Relaxed surfaces of GeSbTe3 (R3m)

Miller indices refer to the conventional cell with roughly a = 4.2 Å, c = 29.6 Å. A slab's termination, or an adsorbate's site, needn't be the most stable one. Unless it was free, the lattice is the bulk crystal's, which may come from another functional.

A (0001) slab (2 Ge, 2 Sb and 6 Te atoms), relaxed in r2SCAN+rVV10 with the first 4 atoms held:
10
Lattice="4.1058 0 0 -2.0529 3.5557 0 0 0 31.8545" pbc="T T F"
Ge 0 0 12.927
Te 2.053 1.185 14.414
Te 0 2.37 17.44
Sb 0 0 19.257
Te 0 0 7.139
Sb 2.053 1.185 8.944
Te 0 2.37 10.88
Te 2.053 1.185 21.198
Ge 0 2.37 23.24
Te 0 0 24.716

A (0 1 -1 11) slab (6 Ge, 6 Sb and 18 Te atoms), relaxed in r2SCAN+rVV10 with the first 12 atoms held:
30
Lattice="4.1058 0 0 2.0529 16.6154 0 0 0 28.0701" pbc="T T F"
Ge 2.053 2.498 11.681
Te 4.106 4.35 12.113
Sb 2.053 12.002 12.239
Te 4.106 14.138 13.031
Te 2.053 7.156 13.753
Ge 2.053 16.323 13.885
Te 2.053 1.56 14.317
Sb 4.106 9.212 14.443
Te 2.053 11.348 15.236
Te 4.106 4.366 15.957
Ge 4.106 13.533 16.089
Sb 2.053 6.422 16.648
Te 4.106 15.879 7.186
Sb 4.106 1.234 8.124
Te 2.053 3.436 8.425
Te 2.053 12.741 9.304
Ge 4.106 5.312 9.642
Te 2.053 7.08 9.717
Sb 4.106 14.751 10.001
Te 4.106 0.353 10.817
Te 4.106 9.909 11.576
Te 2.053 15.403 16.501
Te 4.106 8.589 17.443
Te 2.053 1.424 18.342
Ge 2.053 10.823 18.346
Sb 4.106 3.394 18.648
Te 4.106 12.662 18.752
Te 2.053 5.727 19.777
Ge 4.106 7.817 20.021
Te 2.053 9.638 20.857

A (01-18) slab (6 Ge, 6 Sb and 18 Te atoms), relaxed in r2SCAN+rVV10 with the first 10 atoms held:
30
Lattice="4.1058 0 0 0 14 0 0 0 28.7988" pbc="T T F"
Te 0 13.61 12.372
Sb 2.053 1.749 12.73
Te 0 3.984 13.176
Ge 2.053 6.275 13.675
Te 0 8.173 13.811
Te 2.053 11.202 14.988
Sb 0 13.341 15.346
Te 2.053 1.575 15.792
Ge 0 3.867 16.291
Te 2.053 5.765 16.427
Te 0 4.828 7.138
Sb 2.053 6.917 7.755
Te 0 9.163 7.813
Te 0 12.923 8.503
Ge 2.053 11.179 8.784
Te 2.053 2.009 9.682
Sb 0 4.111 10.075
Te 2.053 6.444 10.55
Ge 0 8.71 11.063
Te 2.053 10.606 11.379
Te 0 8.75 17.718
Sb 2.053 10.935 18.101
Te 0 13.222 18.442
Ge 2.053 1.557 18.988
Te 0 3.437 19.078
Te 2.053 6.183 20.479
Sb 0 8.165 20.503
Ge 0 12.91 21.122
Te 2.053 10.781 21.154
Te 2.053 0.857 21.639
